Relaxed structures from a DFT study of the aqueous equilibrium [Bi(H2O2)(OH)(H2O)4]²⁺ + HO2⁻ ⇌ [Bi(HO2)2(H2O)4]⁺ + H2O; ligand, in any protonation state: peroxide

They can include metastable forms and fragments. Learned potentials proposed many of the starting structures.

A dissolved species (1 Bi, 10 H and 8 O atoms, charge +1, singlet), relaxed in B3LYP-D4 in a continuum of water:
19
pbc="F F F"
Bi -0.462 0.36 0.268
O 0.75 -1.323 1.047
O 2.17 -1.126 0.839
O 1.509 -0.91 -1.789
O 0.758 0.308 -1.588
O -1.998 -1.141 1.915
O 1.49 1.448 1.327
O -0.332 2.827 -0.785
O -1.598 -1.437 -1.031
H -1.212 3.138 -1.053
H 1.849 2.173 0.789
H -2.345 -1.801 -0.525
H -1.432 -1.604 2.555
H 0.836 -1.556 -2.07
H 2.238 -1.204 -0.143
H 2.14 0.71 1.26
H -2.569 -0.572 2.455
H -1.978 -1.114 -1.867
H 0.189 2.823 -1.606

A dissolved species (1 Bi, 8 H and 7 O atoms, charge +1, singlet), relaxed in B3LYP-D4 in a continuum of water:
16
pbc="F F F"
Bi 0.065 0.426 -0.393
O -0.466 -1.227 0.936
O 0.655 -1.832 1.61
O -2.451 1.267 -1.621
O -2.005 0.015 -1.027
O 0.963 -1.499 -1.698
O 1.856 0.606 1.5
O -1.046 1.855 1.268
H 0.979 -2.489 0.967
H -2.398 1.08 -2.576
H 1.283 -1.248 -2.582
H 0.294 -2.189 -1.848
H 1.786 -0.322 1.814
H 2.75 0.686 1.129
H -0.458 2.54 1.63
H -1.806 2.332 0.891

A dissolved species (1 Bi, 6 H and 6 O atoms, charge +1, singlet), relaxed in B3LYP-D4 in a continuum of water:
13
pbc="F F F"
Bi -0.462 -0.718 -0.539
O -0.972 1.356 -0.022
O -0.521 2.331 -0.984
O 1.44 -0.654 0.556
O 1.338 -1.101 1.924
O 1.014 0.419 -2.062
O -1.325 -0.883 1.701
H 0.88 0.149 -2.988
H -0.496 -1.054 2.212
H -1.319 2.496 -1.52
H 0.684 1.348 -1.992
H 1.637 -2.027 1.876
H -1.896 -1.66 1.837

A dissolved species (1 Bi, 10 H and 8 O atoms, charge +1, singlet), relaxed in B3LYP-D4 in a continuum of water:
19
pbc="F F F"
Bi -0.457 0.441 0.273
O 0.706 -1.243 1.119
O 2.131 -1.077 0.927
O 1.475 -0.94 -1.727
O 0.847 0.347 -1.523
O -1.969 -0.908 2.032
O 1.449 1.505 1.414
O -0.249 2.91 -0.764
O -1.456 -1.423 -1.084
H -1.123 3.229 -1.046
H 1.821 2.246 0.906
H -1.931 -2.063 -0.526
H -2.867 -1.081 1.704
H 0.723 -1.531 -1.927
H 2.215 -1.197 -0.049
H 2.107 0.774 1.355
H -1.6 -1.786 2.226
H -2.108 -1.111 -1.735
H 0.286 2.91 -1.575

A dissolved species (1 Bi, 10 H and 8 O atoms, charge +1, singlet), relaxed in B3LYP-D4 in a continuum of water:
19
pbc="F F F"
Bi 0.367 0 0.59
O -1.423 0.029 -0.675
O -1.336 -0.785 -1.866
O -0.903 2.534 1.975
O -1.013 1.091 1.995
O -0.839 -1.648 2.032
O 1.295 0.096 -1.961
O 0.734 2.345 -0.089
O 0.286 -2.49 -0.409
H -0.576 -0.388 -2.345
H -0.395 2.726 2.784
H -0.589 -2.531 1.707
H -0.581 -1.623 2.969
H 1.747 0.931 -2.161
H 1.938 -0.602 -2.168
H 0.357 2.533 -0.965
H 0.14 2.787 0.568
H -0.331 -2.285 -1.144
H 1.125 -2.721 -0.838

A dissolved species (1 Bi, 10 H and 8 O atoms, charge +1, singlet), relaxed in B3LYP-D4 in a continuum of water:
19
pbc="F F F"
Bi -0.326 0.238 0.579
O 2.266 0.846 -0.997
O 0.855 0.719 -1.272
O 0.528 -1.764 -2.045
O -0.202 -1.97 -0.821
O 0.337 2.567 1.2
O 1.508 -0.337 1.485
O -1.999 0.576 -1.602
O -1.147 -1.851 1.996
H 2.368 1.804 -0.857
H 0.745 -0.785 -1.961
H -1.112 -2.141 -1.133
H 0.748 2.598 2.082
H -0.42 3.175 1.246
H 2.219 -0.013 0.899
H -1.573 0.281 -2.423
H -2.768 -0.008 -1.503
H -0.393 -2.361 2.337
H -1.636 -1.571 2.787

A dissolved species (1 Bi, 10 H and 8 O atoms, charge +1, singlet), relaxed in B3LYP-D4 in a continuum of water:
19
pbc="F F F"
Bi -0.367 0.233 0.54
O 2.249 0.953 -0.953
O 0.85 0.789 -1.268
O 0.667 -1.708 -2.062
O -0.086 -1.952 -0.86
O 0.199 2.549 1.29
O 1.463 -0.315 1.472
O -1.994 0.496 -1.688
O -1.148 -1.865 1.956
H 2.325 1.915 -0.822
H 0.829 -0.719 -1.973
H -0.972 -2.185 -1.2
H 0.839 2.532 2.023
H -0.567 3.046 1.625
H 2.178 0.033 0.905
H -1.554 0.147 -2.481
H -2.781 -0.062 -1.58
H -0.389 -2.283 2.395
H -1.743 -1.603 2.678

A dissolved species (1 Bi, 12 H and 9 O atoms, charge +1, singlet), relaxed in B3LYP-D4 in a continuum of water:
22
pbc="F F F"
Bi 0.004 -0.079 -0.052
O 1.281 -1.744 2.216
O 1.653 -1.266 0.898
O 1.474 2.374 -1.233
O 1.747 1.238 -0.377
O 0.905 -1.531 -1.872
O -0.914 2.488 0.186
O -0.995 -2.564 0.903
O -0.015 0.598 2.356
O -0.414 0.864 -2.585
H 0.525 -2.341 2.013
H 0.785 2.86 -0.731
H 0.771 -2.481 -1.715
H 0.42 -1.319 -2.688
H -1.726 2.691 -0.305
H -1.099 2.735 1.106
H -1.882 -2.574 1.296
H -1.003 -3.268 0.235
H -0.908 0.622 2.737
H 0.421 -0.202 2.735
H -1.273 1.311 -2.641
H 0.242 1.586 -2.482

A dissolved species (1 Bi, 12 H and 9 O atoms, charge +1, singlet), relaxed in B3LYP-D4 in a continuum of water:
22
pbc="F F F"
Bi 0.046 -0.078 -0.082
O -1.002 -0.962 1.682
O -0.639 -2.331 1.976
O 1.227 2.519 -0.775
O 0.093 3.407 -0.728
O 1.416 0.842 1.811
O -1.385 1.52 0.305
O -0.762 0.82 -2.501
O -1.571 -1.683 -1.162
O 1.648 -2.205 0.521
H -0.127 0.557 -3.186
H 1.699 -2.813 -0.233
H -1.351 -2.844 1.554
H 2.343 0.995 1.562
H -1.596 1.586 1.251
H -1.43 -1.775 -2.119
H 1.755 2.797 -0.004
H -0.692 1.788 -2.459
H 0.957 -2.581 1.111
H 1.448 0.206 2.546
H -0.59 2.814 -0.275
H -1.487 -2.581 -0.798

A dissolved species (1 Bi, 10 H and 8 O atoms, charge +1, singlet), relaxed in B3LYP-D4 in a continuum of water:
19
pbc="F F F"
Bi -0.167 -0.106 0.193
O 2.171 1.694 -0.6
O 1.514 0.513 -1.122
O 0.429 -3.118 0.73
O 1.054 -1.953 0.143
O 1.514 0.705 1.862
O -0.462 2.591 -0.47
O -0.955 -0.666 -2.057
O -2.032 -2.01 0.461
H -2.53 -1.878 1.283
H -0.838 3.16 0.221
H 2.057 1.267 1.263
H -0.796 0.043 -2.704
H 0.753 -3.103 1.649
H -1.91 -0.852 -2.09
H 1.473 2.379 -0.695
H -1.032 2.722 -1.246
H -1.366 -2.703 0.669
H 1.122 1.315 2.51

A dissolved species with 12 outer waters (1 Bi, 34 H and 20 O atoms, charge +1, singlet), relaxed in B3LYP-D4 in a continuum of water:
55
pbc="F F F"
Bi 0.229 -0.153 0.52
O 1.161 -2.201 0.674
O 2.398 -2.362 -0.057
O 1.131 -1.301 -2.244
O 1.206 -0.052 -1.522
O -1.504 -1.319 2.162
O 2.475 0.403 1.394
O -0.002 2.42 -0.194
O -1.33 -1.168 -1.019
H -0.936 2.598 0.084
H 2.666 1.346 1.138
H -1.794 -1.948 -0.612
H -2.045 -1.928 1.611
H 0.171 -1.511 -2.182
H 2.103 -2.232 -0.989
H 3.124 -0.152 0.928
H -1.11 -1.9 2.865
H -2.044 -0.485 -1.242
H -0.002 2.442 -1.184
O -2.712 1.053 2.821
H -2.286 0.18 2.641
H -2.19 1.448 3.536
O -2.314 1.747 -3.899
H -2.669 2.627 -4.096
H -1.376 1.902 -3.617
O -0.27 -4.426 1.331
H -0.382 -4.219 2.28
H 0.309 -3.689 1.013
O -0.363 -3.074 3.886
H -0.586 -3.149 4.826
H 0.592 -2.812 3.84
O 2.154 -2.362 3.219
H 2.438 -1.472 3.476
H 1.833 -2.264 2.287
O 3.516 1.447 -1.741
H 3.355 2.041 -0.98
H 2.763 0.812 -1.693
O -3.14 0.657 -1.513
H -3.004 1.342 -0.819
H -2.908 1.095 -2.369
O 0.18 2.02 -2.888
H 0.536 1.172 -2.516
H 0.96 2.457 -3.304
O 2.583 2.919 0.503
H 1.612 2.958 0.331
H 2.812 3.705 1.02
O 2.589 3.072 -3.746
H 2.903 2.76 -4.608
H 3.029 2.484 -3.08
O -2.611 2.484 0.531
H -2.674 2.002 1.4
H -3.156 3.279 0.623
O -2.449 -3.181 0.354
H -1.735 -3.801 0.663
H -3.235 -3.711 0.16

A dissolved species with 12 outer waters (1 Bi, 36 H and 21 O atoms, charge +1, singlet), relaxed in B3LYP-D4 in a continuum of water:
58
pbc="F F F"
Bi -0.389 -1.11 0.295
O 0.121 -3.539 2.256
O 0.722 -2.977 1.062
O 1.158 1.449 -0.123
O 1.424 0.175 0.512
O 0.849 -2.108 -1.623
O -1.897 0.983 1.052
O -2.426 -2.832 0.858
O -0.567 -1.03 2.836
O -1.444 -0.228 -2.02
H -0.759 -3.824 1.936
H 0.842 1.999 0.64
H 1.838 -2.043 -1.497
H 0.653 -3.057 -1.669
H -2.22 1.449 0.242
H -1.277 1.611 1.493
H -2.943 -2.253 1.456
H -2.845 -2.753 -0.033
H -1.541 -0.977 3.001
H -0.317 -1.969 3.009
H -1.9 0.631 -1.851
H -0.725 -0.03 -2.67
O 2.829 0.751 -2.24
H 2.366 1.184 -1.494
H 3.125 -0.109 -1.869
O 0.095 3.137 -4.24
H 0.298 2.176 -4.118
H 0.921 3.529 -4.563
O -2.587 2.148 -1.295
H -1.957 2.896 -1.486
H -3.469 2.452 -1.552
O 0.587 0.486 -3.733
H 1.449 0.5 -3.233
H 0.737 -0.083 -4.503
O -3.262 -0.766 2.597
H -3.948 -0.458 3.208
H -2.99 0.012 2.052
O -0.702 3.995 -1.783
H -1.01 4.911 -1.861
H -0.376 3.751 -2.688
O 3.218 0.181 2.49
H 2.596 0.273 1.722
H 2.635 0.372 3.251
O -3.139 -2.424 -1.775
H -4.046 -2.176 -2.009
H -2.592 -1.63 -1.978
O 3.345 -2.422 1.434
H 3.365 -1.574 1.931
H 2.381 -2.655 1.381
O 0.961 0.873 4.08
H 0.383 0.141 3.756
H 0.738 0.997 5.015
O 0.104 2.552 2.115
H 0.04 3.489 2.351
H 0.445 2.078 2.914
O 3.472 -1.78 -1.185
H 3.531 -2.005 -0.214
H 4.099 -2.364 -1.639

A dissolved species with 12 outer waters (1 Bi, 38 H and 22 O atoms, charge +1, singlet), relaxed in B3LYP-D4 in a continuum of water:
61
pbc="F F F"
Bi -0.112 0.425 -0.019
O -1.242 1.497 2.721
O -1.455 0.379 1.823
O -1.665 3.116 0.554
O -0.417 2.684 -0.038
O -2.566 0.916 -0.824
O -1.502 -1.893 -0.134
O 2.311 1.215 -0.841
O 1.271 0.987 1.96
O 1.529 -1.697 0.431
O -0.126 1.172 -2.8
H -1.518 2.261 2.156
H -2.316 2.589 0.037
H -3.165 0.316 -0.324
H -2.665 0.649 -1.766
H -1.452 -2.172 -1.081
H -2.452 -1.685 0.035
H 2.415 0.87 -1.759
H 2.253 2.195 -0.906
H 0.554 1.313 2.551
H 1.913 1.74 1.893
H 2.381 -1.555 0.918
H 1.042 -2.385 0.937
H -0.046 2.137 -2.783
H 0.736 0.831 -3.139
O 1.861 3.914 -0.432
H 0.908 3.67 -0.276
H 1.866 4.698 -1
O -1.273 -2.443 -2.789
H -1.741 -1.654 -3.159
H -1.692 -3.222 -3.184
O -4.057 -1.06 0.413
H -4.197 -1.314 1.366
H -4.792 -1.452 -0.081
O 2.257 -0.006 -3.276
H 2.036 -0.937 -2.985
H 2.876 -0.07 -4.018
O 1.481 -2.345 -2.264
H 0.522 -2.403 -2.471
H 1.526 -2.158 -1.296
O 3.033 3.08 1.873
H 2.687 3.57 1.088
H 2.972 3.691 2.623
O -1.57 -1.716 3.488
H -1.116 -2.442 3.01
H -1.461 -0.935 2.881
O -0.26 -3.422 1.67
H -0.829 -3.017 0.963
H -0.298 -4.38 1.536
O -4.238 -1.862 2.988
H -4.671 -1.242 3.594
H -3.277 -1.849 3.246
O -2.394 -0.042 -3.43
H -1.546 0.473 -3.414
H -2.864 0.219 -4.237
O 3.89 -1.363 1.757
H 4.197 -0.466 1.459
H 3.719 -1.268 2.706
O 4.586 1.044 0.703
H 4.314 1.774 1.294
H 3.842 1.031 0.054
